Relaxed structures: Ta3Nb5Pt2

Shear strain was applied to Ta3Nb5Pt2 between [010] and [100]. The strain is the decrease of the right angle between them, in hundredths of a radian. Indices refer to the conventional cell of the ordered crystal (Amm2). Only the atoms relaxed in the strained cells.

Ta3Nb5Pt2 (Amm2), relaxed in SCAN+rVV10 (VASP):
{"group": "Amm2", "cell": {"a": 3.51, "b": 4.304, "c": 22.46}, "sites": [["Nb", "2a", 0, 0, 0.5928], ["Nb", "2b", 0.5, 0, 0.0928], ["Nb", "2b", 0.5, 0, 0.3032], ["Nb", "2b", 0.5, 0, 0.6974], ["Nb", "2b", 0.5, 0, 0.9071], ["Pt", "2a", 0, 0, 0.0002], ["Pt", "2b", 0.5, 0, 0.4989], ["Ta", "2a", 0, 0, 0.1973], ["Ta", "2a", 0, 0, 0.407], ["Ta", "2a", 0, 0, 0.8033]]}

Ta3Nb5Pt2 (Amm2), relaxed in r2SCAN+SOC (our DFT code):
{"group": "Amm2", "cell": {"a": 3.53, "b": 4.382, "c": 22.491}, "sites": [["Nb", "2a", 0, 0, 0.5942], ["Nb", "2b", 0.5, 0, 0.0936], ["Nb", "2b", 0.5, 0, 0.3033], ["Nb", "2b", 0.5, 0, 0.697], ["Nb", "2b", 0.5, 0, 0.9062], ["Pt", "2a", 0, 0, 0.9999], ["Pt", "2b", 0.5, 0, 0.499], ["Ta", "2a", 0, 0, 0.1975], ["Ta", "2a", 0, 0, 0.4061], ["Ta", "2a", 0, 0, 0.8031]]}

Ta3Nb5Pt2 (Amm2), relaxed in HISS (our DFT code):
{"group": "Amm2", "cell": {"a": 3.568, "b": 4.315, "c": 22.444}, "sites": [["Nb", "2a", 0, 0, 0.5935], ["Nb", "2b", 0.5, 0, 0.0929], ["Nb", "2b", 0.5, 0, 0.3044], ["Nb", "2b", 0.5, 0, 0.6957], ["Nb", "2b", 0.5, 0, 0.9067], ["Pt", "2a", 0, 0, 0.9999], ["Pt", "2b", 0.5, 0, 0.4994], ["Ta", "2a", 0, 0, 0.1967], ["Ta", "2a", 0, 0, 0.4069], ["Ta", "2a", 0, 0, 0.8039]]}

Ta3Nb5Pt2 (Amm2), relaxed in LDA (SIESTA):
{"group": "Amm2", "cell": {"a": 3.424, "b": 4.35, "c": 22.357}, "sites": [["Nb", "2a", 0, 0, 0.5948], ["Nb", "2b", 0.5, 0, 0.0946], ["Nb", "2b", 0.5, 0, 0.3026], ["Nb", "2b", 0.5, 0, 0.6979], ["Nb", "2b", 0.5, 0, 0.9052], ["Pt", "2a", 0, 0, 0.9999], ["Pt", "2b", 0.5, 0, 0.4991], ["Ta", "2a", 0, 0, 0.1979], ["Ta", "2a", 0, 0, 0.4053], ["Ta", "2a", 0, 0, 0.8026]]}

Ta3Nb5Pt2 (Amm2), +1.2% shear strain between [010] and [100], relaxed in r2SCAN (our DFT code):
{"group": "C2", "cell": {"a": 4.382, "b": 22.505, "c": 3.531, "beta": 90.69}, "sites": [["Nb", "2a", 0, 0.4058, 0], ["Nb", "2b", 0, 0.0939, 0.5], ["Nb", "2b", 0, 0.3029, 0.5], ["Nb", "2b", 0, 0.6967, 0.5], ["Nb", "2b", 0, 0.9064, 0.5], ["Pt", "2a", 0, 0.0001, 0], ["Pt", "2b", 0, 0.5009, 0.5], ["Ta", "2a", 0, 0.1968, 0], ["Ta", "2a", 0, 0.5939, 0], ["Ta", "2a", 0, 0.8025, 0]]}

Ta3Nb5Pt2 (Amm2), +1.2% shear strain between [010] and [100], relaxed in PBEsol (our DFT code):
{"group": "C2", "cell": {"a": 4.371, "b": 22.418, "c": 3.468, "beta": 90.69}, "sites": [["Nb", "2a", 0, 0.4053, 0], ["Nb", "2b", 0, 0.0945, 0.5], ["Nb", "2b", 0, 0.3025, 0.5], ["Nb", "2b", 0, 0.6972, 0.5], ["Nb", "2b", 0, 0.9057, 0.5], ["Pt", "2a", 0, 0.0001, 0], ["Pt", "2b", 0, 0.5006, 0.5], ["Ta", "2a", 0, 0.1973, 0], ["Ta", "2a", 0, 0.5945, 0], ["Ta", "2a", 0, 0.8023, 0]]}

Ta3Nb5Pt2 (Amm2), +1.2% shear strain between [010] and [100], relaxed in HSE06 (our DFT code):
{"group": "C2", "cell": {"a": 4.344, "b": 22.462, "c": 3.549, "beta": 90.69}, "sites": [["Nb", "2a", 0, 0.406, 0], ["Nb", "2b", 0, 0.0936, 0.5], ["Nb", "2b", 0, 0.3039, 0.5], ["Nb", "2b", 0, 0.696, 0.5], ["Nb", "2b", 0, 0.9068, 0.5], ["Pt", "2a", 0, 0.0001, 0], ["Pt", "2b", 0, 0.5006, 0.5], ["Ta", "2a", 0, 0.1964, 0], ["Ta", "2a", 0, 0.5934, 0], ["Ta", "2a", 0, 0.8031, 0]]}

Ta3Nb5Pt2 (Amm2), +1.2% shear strain between [010] and [100], relaxed in HISS (our DFT code):
{"group": "C2", "cell": {"a": 4.316, "b": 22.44, "c": 3.569, "beta": 90.69}, "sites": [["Nb", "2a", 0, 0.4065, 0], ["Nb", "2b", 0, 0.0933, 0.5], ["Nb", "2b", 0, 0.3043, 0.5], ["Nb", "2b", 0, 0.6956, 0.5], ["Nb", "2b", 0, 0.9071, 0.5], ["Pt", "2a", 0, 0.0001, 0], ["Pt", "2b", 0, 0.5007, 0.5], ["Ta", "2a", 0, 0.1961, 0], ["Ta", "2a", 0, 0.5931, 0], ["Ta", "2a", 0, 0.8033, 0]]}

Ta3Nb5Pt2 (Amm2), +2.4% shear strain between [010] and [100], relaxed in r2SCAN (our DFT code):
{"group": "C2", "cell": {"a": 4.383, "b": 22.505, "c": 3.531, "beta": 91.38}, "sites": [["Nb", "2a", 0, 0.4058, 0], ["Nb", "2b", 0, 0.0939, 0.5], ["Nb", "2b", 0, 0.303, 0.5], ["Nb", "2b", 0, 0.6967, 0.5], ["Nb", "2b", 0, 0.9064, 0.5], ["Pt", "2a", 0, 0.0001, 0], ["Pt", "2b", 0, 0.5009, 0.5], ["Ta", "2a", 0, 0.1968, 0], ["Ta", "2a", 0, 0.5939, 0], ["Ta", "2a", 0, 0.8026, 0]]}

Ta3Nb5Pt2 (Amm2), +2.4% shear strain between [010] and [100], relaxed in PBEsol (our DFT code):
{"group": "C2", "cell": {"a": 4.371, "b": 22.418, "c": 3.468, "beta": 91.38}, "sites": [["Nb", "2a", 0, 0.4053, 0], ["Nb", "2b", 0, 0.0945, 0.5], ["Nb", "2b", 0, 0.3025, 0.5], ["Nb", "2b", 0, 0.6972, 0.5], ["Nb", "2b", 0, 0.9057, 0.5], ["Pt", "2a", 0, 0.0001, 0], ["Pt", "2b", 0, 0.5007, 0.5], ["Ta", "2a", 0, 0.1973, 0], ["Ta", "2a", 0, 0.5945, 0], ["Ta", "2a", 0, 0.8023, 0]]}

Ta3Nb5Pt2 (Amm2), +2.4% shear strain between [010] and [100], relaxed in HSE06 (our DFT code):
{"group": "C2", "cell": {"a": 4.345, "b": 22.462, "c": 3.549, "beta": 91.38}, "sites": [["Nb", "2a", 0, 0.4061, 0], ["Nb", "2b", 0, 0.0936, 0.5], ["Nb", "2b", 0, 0.304, 0.5], ["Nb", "2b", 0, 0.6959, 0.5], ["Nb", "2b", 0, 0.9068, 0.5], ["Pt", "2a", 0, 0.0001, 0], ["Pt", "2b", 0, 0.5006, 0.5], ["Ta", "2a", 0, 0.1963, 0], ["Ta", "2a", 0, 0.5934, 0], ["Ta", "2a", 0, 0.8033, 0]]}

Ta3Nb5Pt2 (Amm2), +2.4% shear strain between [010] and [100], relaxed in HISS (our DFT code):
{"group": "C2", "cell": {"a": 4.316, "b": 22.44, "c": 3.569, "beta": 91.38}, "sites": [["Nb", "2a", 0, 0.4065, 0], ["Nb", "2b", 0, 0.0933, 0.5], ["Nb", "2b", 0, 0.3043, 0.5], ["Nb", "2b", 0, 0.6956, 0.5], ["Nb", "2b", 0, 0.9071, 0.5], ["Pt", "2a", 0, 0.0001, 0], ["Pt", "2b", 0, 0.5007, 0.5], ["Ta", "2a", 0, 0.196, 0], ["Ta", "2a", 0, 0.5931, 0], ["Ta", "2a", 0, 0.8033, 0]]}

Ta3Nb5Pt2 (Amm2), +3.6% shear strain between [010] and [100], relaxed in r2SCAN (our DFT code):
{"group": "C2", "cell": {"a": 4.383, "b": 22.505, "c": 3.531, "beta": 92.06}, "sites": [["Nb", "2a", 0, 0.4059, 0], ["Nb", "2b", 0, 0.0939, 0.5], ["Nb", "2b", 0, 0.303, 0.5], ["Nb", "2b", 0, 0.6966, 0.5], ["Nb", "2b", 0, 0.9063, 0.5], ["Pt", "2a", 0, 0.0001, 0], ["Pt", "2b", 0, 0.501, 0.5], ["Ta", "2a", 0, 0.1967, 0], ["Ta", "2a", 0, 0.5939, 0], ["Ta", "2a", 0, 0.8027, 0]]}

Ta3Nb5Pt2 (Amm2), +3.6% shear strain between [010] and [100], relaxed in PBEsol (our DFT code):
{"group": "C2", "cell": {"a": 4.371, "b": 22.418, "c": 3.468, "beta": 92.06}, "sites": [["Nb", "2a", 0, 0.4053, 0], ["Nb", "2b", 0, 0.0945, 0.5], ["Nb", "2b", 0, 0.3025, 0.5], ["Nb", "2b", 0, 0.6972, 0.5], ["Nb", "2b", 0, 0.9057, 0.5], ["Pt", "2a", 0, 0.0001, 0], ["Pt", "2b", 0, 0.5007, 0.5], ["Ta", "2a", 0, 0.1973, 0], ["Ta", "2a", 0, 0.5945, 0], ["Ta", "2a", 0, 0.8023, 0]]}

Ta3Nb5Pt2 (Amm2), +3.6% shear strain between [010] and [100], relaxed in SCAN+rVV10 (VASP):
{"group": "C2", "cell": {"a": 4.305, "b": 22.459, "c": 3.511, "beta": 92.06}, "sites": [["Nb", "2a", 0, 0.4072, 0], ["Nb", "2b", 0, 0.0929, 0.5], ["Nb", "2b", 0, 0.3026, 0.5], ["Nb", "2b", 0, 0.6968, 0.5], ["Nb", "2b", 0, 0.9072, 0.5], ["Pt", "2a", 0, 0.9998, 0], ["Pt", "2b", 0, 0.5012, 0.5], ["Ta", "2a", 0, 0.1967, 0], ["Ta", "2a", 0, 0.593, 0], ["Ta", "2a", 0, 0.8027, 0]]}

Ta3Nb5Pt2 (Amm2), +3.6% shear strain between [010] and [100], relaxed in r2SCAN+SOC (our DFT code):
{"group": "C2", "cell": {"a": 4.383, "b": 22.491, "c": 3.53, "beta": 92.06}, "sites": [["Nb", "2a", 0, 0.4058, 0], ["Nb", "2b", 0, 0.0938, 0.5], ["Nb", "2b", 0, 0.3031, 0.5], ["Nb", "2b", 0, 0.6966, 0.5], ["Nb", "2b", 0, 0.9064, 0.5], ["Pt", "2a", 0, 0.0001, 0], ["Pt", "2b", 0, 0.501, 0.5], ["Ta", "2a", 0, 0.1967, 0], ["Ta", "2a", 0, 0.5939, 0], ["Ta", "2a", 0, 0.8026, 0]]}

Ta3Nb5Pt2 (Amm2), +3.6% shear strain between [010] and [100], relaxed in HSE06 (our DFT code):
{"group": "C2", "cell": {"a": 4.345, "b": 22.462, "c": 3.549, "beta": 92.06}, "sites": [["Nb", "2a", 0, 0.4061, 0], ["Nb", "2b", 0, 0.0936, 0.5], ["Nb", "2b", 0, 0.304, 0.5], ["Nb", "2b", 0, 0.6959, 0.5], ["Nb", "2b", 0, 0.9068, 0.5], ["Pt", "2a", 0, 0.0001, 0], ["Pt", "2b", 0, 0.5006, 0.5], ["Ta", "2a", 0, 0.1961, 0], ["Ta", "2a", 0, 0.5935, 0], ["Ta", "2a", 0, 0.8033, 0]]}

Ta3Nb5Pt2 (Amm2), +3.6% shear strain between [010] and [100], relaxed in HISS (our DFT code):
{"group": "C2", "cell": {"a": 4.317, "b": 22.44, "c": 3.569, "beta": 92.06}, "sites": [["Nb", "2a", 0, 0.4065, 0], ["Nb", "2b", 0, 0.0933, 0.5], ["Nb", "2b", 0, 0.3043, 0.5], ["Nb", "2b", 0, 0.6956, 0.5], ["Nb", "2b", 0, 0.9071, 0.5], ["Pt", "2a", 0, 0.0001, 0], ["Pt", "2b", 0, 0.5007, 0.5], ["Ta", "2a", 0, 0.1959, 0], ["Ta", "2a", 0, 0.5931, 0], ["Ta", "2a", 0, 0.8034, 0]]}

Ta3Nb5Pt2 (Amm2), +3.6% shear strain between [010] and [100], relaxed in LDA (SIESTA):
{"group": "C2", "cell": {"a": 4.35, "b": 22.357, "c": 3.425, "beta": 92.06}, "sites": [["Nb", "2a", 0, 0.4052, 0], ["Nb", "2b", 0, 0.0948, 0.5], ["Nb", "2b", 0, 0.3021, 0.5], ["Nb", "2b", 0, 0.6974, 0.5], ["Nb", "2b", 0, 0.9054, 0.5], ["Pt", "2a", 0, 0.0001, 0], ["Pt", "2b", 0, 0.5009, 0.5], ["Ta", "2a", 0, 0.1974, 0], ["Ta", "2a", 0, 0.5947, 0], ["Ta", "2a", 0, 0.8021, 0]]}
